Relaxed surfaces of CdMg4Te5 (I-4)

Miller indices refer to the conventional cell with roughly a = 10.3 Å, c = 6.5 Å. A slab's termination, or an adsorbate's site, needn't be the most stable one. Unless it was free, the lattice is the bulk crystal's, which may come from another functional.

A (210) slab (5 Cd, 20 Mg and 25 Te atoms), relaxed in r2SCAN:
50
Lattice="6.4829 0 0 0 22.9175 0 0 0 23.605" pbc="T T F"
Te 4.868 -0.001 6.998
Te 4.924 4.553 7.048
Te 4.916 9.196 7.04
Te 4.884 13.753 7.072
Te 4.894 18.335 7.072
Mg 3.58 2.286 7.735
Mg 3.58 11.464 7.75
Mg 3.588 20.627 7.734
Cd 3.618 6.874 7.784
Mg 3.591 16.046 7.755
Cd 6.301 0.002 9.421
Mg 6.338 4.575 9.434
Mg 6.347 9.175 9.417
Mg 6.342 13.744 9.427
Mg 6.346 18.341 9.43
Te 1.507 2.309 9.529
Te 1.489 11.46 9.528
Te 1.469 16.041 9.499
Te 1.508 20.612 9.527
Te 1.461 6.873 9.554
Te 4.748 0.004 11.843
Mg 3.122 2.3 11.808
Te 4.771 4.584 11.803
Mg 3.122 6.867 11.797
Te 4.748 9.163 11.762
Mg 3.118 11.455 11.798
Te 4.798 13.716 11.802
Cd 3.136 16.042 11.803
Te 4.798 18.369 11.803
Mg 3.118 20.629 11.807
Te 1.461 2.294 14.051
Te 1.507 6.858 14.076
Te 1.508 11.472 14.078
Te 1.469 16.043 14.106
Te 1.489 20.625 14.077
Mg 6.338 4.592 14.171
Cd 6.301 9.165 14.184
Mg 6.346 13.743 14.175
Mg 6.342 18.341 14.178
Mg 6.347 22.91 14.188
Cd 3.618 2.293 15.821
Mg 3.58 6.881 15.87
Mg 3.588 11.458 15.871
Mg 3.591 16.038 15.851
Mg 3.58 20.621 15.855
Te 4.894 13.75 16.533
Te 4.884 18.332 16.533
Te 4.924 4.614 16.557
Te 4.868 9.168 16.607
Te 4.916 22.888 16.565

A (132) slab (5 Cd, 20 Mg and 25 Te atoms), relaxed in r2SCAN with the first 10 atoms held:
50
Lattice="7.939 0 0 -2.6452 18.7129 0 0 0 23.6108" pbc="T T F"
Te 6.601 0.951 11.837
Mg 6.61 3.746 11.8
Te 1.306 4.688 11.774
Mg 1.32 7.486 11.814
Te 3.968 8.383 11.804
Cd 3.97 11.228 11.806
Te -1.287 12.177 11.809
Mg -1.314 14.975 11.804
Te 1.324 15.906 11.806
Mg 1.327 18.704 11.806
Te 6.705 0.876 7.003
Te 1.435 4.564 7.057
Te 4.113 8.353 7.059
Te -1.223 12.092 7.073
Te 1.432 15.833 7.076
Mg 6.969 3.485 7.749
Mg -0.956 14.715 7.747
Mg 1.69 18.457 7.736
Cd 1.71 7.212 7.798
Mg 4.333 10.977 7.763
Cd 7.883 0.042 9.421
Mg 2.62 3.759 9.435
Mg 5.262 7.501 9.434
Mg -0.039 11.255 9.431
Mg 2.613 15.002 9.442
Te 2.653 0.958 9.537
Te 5.268 4.693 9.533
Te 2.601 12.195 9.507
Te 5.269 15.898 9.536
Te -0.044 8.455 9.576
Te 5.253 15.938 14.039
Te 2.618 0.928 14.07
Te 5.297 4.706 14.076
Te -0.019 8.429 14.083
Te 2.599 12.2 14.104
Mg 7.907 0.027 14.186
Cd 2.59 3.785 14.192
Mg 5.267 7.509 14.173
Mg -0.036 11.236 14.175
Mg 2.612 15.004 14.173
Mg 4.322 10.969 15.845
Cd -0.933 14.696 15.82
Mg 6.98 3.488 15.873
Mg 1.687 7.226 15.869
Mg 1.688 18.468 15.863
Te 6.721 0.867 16.545
Te 4.075 8.347 16.528
Te 1.412 4.618 16.609
Te -1.217 12.047 16.552
Te 1.469 15.84 16.559

A (310) slab (8 Cd, 32 Mg and 40 Te atoms), relaxed in r2SCAN with the first 30 atoms held:
80
Lattice="12.9657 0 0 3.2414 16.2051 0 0 0 27.3441" pbc="T T F"
Te 4.838 13.293 11.433
Te 11.321 13.293 11.433
Mg 3.237 11.019 11.736
Mg 9.72 11.019 11.736
Te 4.886 8.779 12.047
Te 11.369 8.779 12.047
Cd 3.241 6.482 12.377
Cd 9.724 6.482 12.377
Te 4.886 4.185 12.706
Te 11.369 4.185 12.706
Mg 3.237 1.946 13.017
Mg 9.72 1.946 13.017
Te 8.079 15.876 13.32
Te 14.562 15.876 13.32
Mg 6.487 13.604 13.672
Mg 12.97 13.604 13.672
Te 8.104 11.344 13.997
Te 14.586 11.344 13.997
Mg 6.487 9.083 14.322
Mg 12.97 9.083 14.322
Te 1.597 6.811 14.674
Te 8.079 6.811 14.674
Mg 6.478 4.537 14.977
Mg 12.961 4.537 14.977
Te 1.645 2.297 15.288
Te 8.128 2.297 15.288
Cd 0 0 15.618
Cd 6.483 0 15.618
Te 4.886 13.908 15.947
Te 11.369 13.908 15.947
Te 12.129 8.132 7.244
Te 4.661 8.003 7.395
Mg 1.976 8.382 7.788
Te 11.554 3.592 8.012
Te 5.144 3.412 8.085
Mg 10.554 6.108 8.322
Mg 3.835 5.697 8.518
Te 8.288 15.213 8.644
Te 14.801 15.343 8.603
Mg 10.199 1.474 9.029
Mg 3.73 1.332 9.09
Te 8.279 10.594 9.368
Te 14.722 10.763 9.392
Mg 6.381 8.571 9.636
Cd 13.391 13.225 9.59
Cd 7.016 12.993 9.676
Mg 12.792 8.786 9.794
Te 8.206 6.283 9.937
Te 1.585 6.281 10.085
Mg 12.958 3.944 10.358
Mg 6.604 3.97 10.382
Te 8.102 1.626 10.796
Te 1.595 1.662 10.785
Mg 3.236 15.562 11.013
Mg 9.685 15.553 11.007
Mg 3.226 11.685 16.327
Mg 9.676 11.679 16.333
Te 4.838 9.381 16.525
Te 11.285 9.363 16.517
Mg 3.371 7.035 16.961
Mg 9.72 7.068 16.993
Te 11.353 4.748 17.241
Te 4.979 4.716 17.378
Mg 9.538 2.283 17.55
Mg 3.152 2.432 17.71
Mg 6.98 14.195 17.727
Mg 13.355 14.103 17.801
Te 11.434 0.282 17.987
Te 4.994 0.359 18.021
Cd 13.474 9.655 18.208
Cd 7.005 9.587 18.277
Te 8.284 12.003 18.698
Te 14.801 12.025 18.714
Mg 13.59 5.32 18.835
Mg 7.292 4.932 19.026
Te 1.956 7.585 19.295
Te 8.345 7.427 19.357
Mg 11.707 2.67 19.544
Te 1.431 3.007 19.953
Te 8.897 2.929 20.106

A (121) slab (3 Cd, 12 Mg and 15 Te atoms), relaxed in r2SCAN with the first 10 atoms held:
30
Lattice="7.939 0 0 -3.9687 11.4595 0 0 0 25.0408" pbc="T T F"
Te 2.644 10.963 10.933
Mg -0.004 10.086 11.122
Te -0.017 7.337 11.642
Mg 5.287 6.419 11.856
Te 5.277 3.687 12.451
Mg 2.648 2.741 12.613
Te 2.646 0 13.173
Mg 3.978 10.546 13.357
Te 4.005 7.805 13.922
Cd 1.323 6.875 14.108
Te 0.123 6.471 7.007
Te 5.349 2.673 7.759
Mg 5.832 5.388 7.852
Te -1.142 10.526 8.631
Mg 2.968 1.782 8.708
Mg 4.408 9.535 9.346
Mg 1.232 6.06 9.364
Te 3.975 6.832 9.44
Cd 6.601 2.299 10.203
Te 1.317 3.327 10.275
Mg 6.58 3.341 14.843
Te 1.367 4.032 14.77
Te 6.405 0.52 15.216
Mg -0.143 10.758 15.652
Mg -2.178 6.962 15.863
Te 0.188 8.154 16.399
Mg 3.238 3.344 16.643
Cd 0.601 0.802 16.754
Te 5.585 4.549 17.135
Te 2.964 0.882 17.898
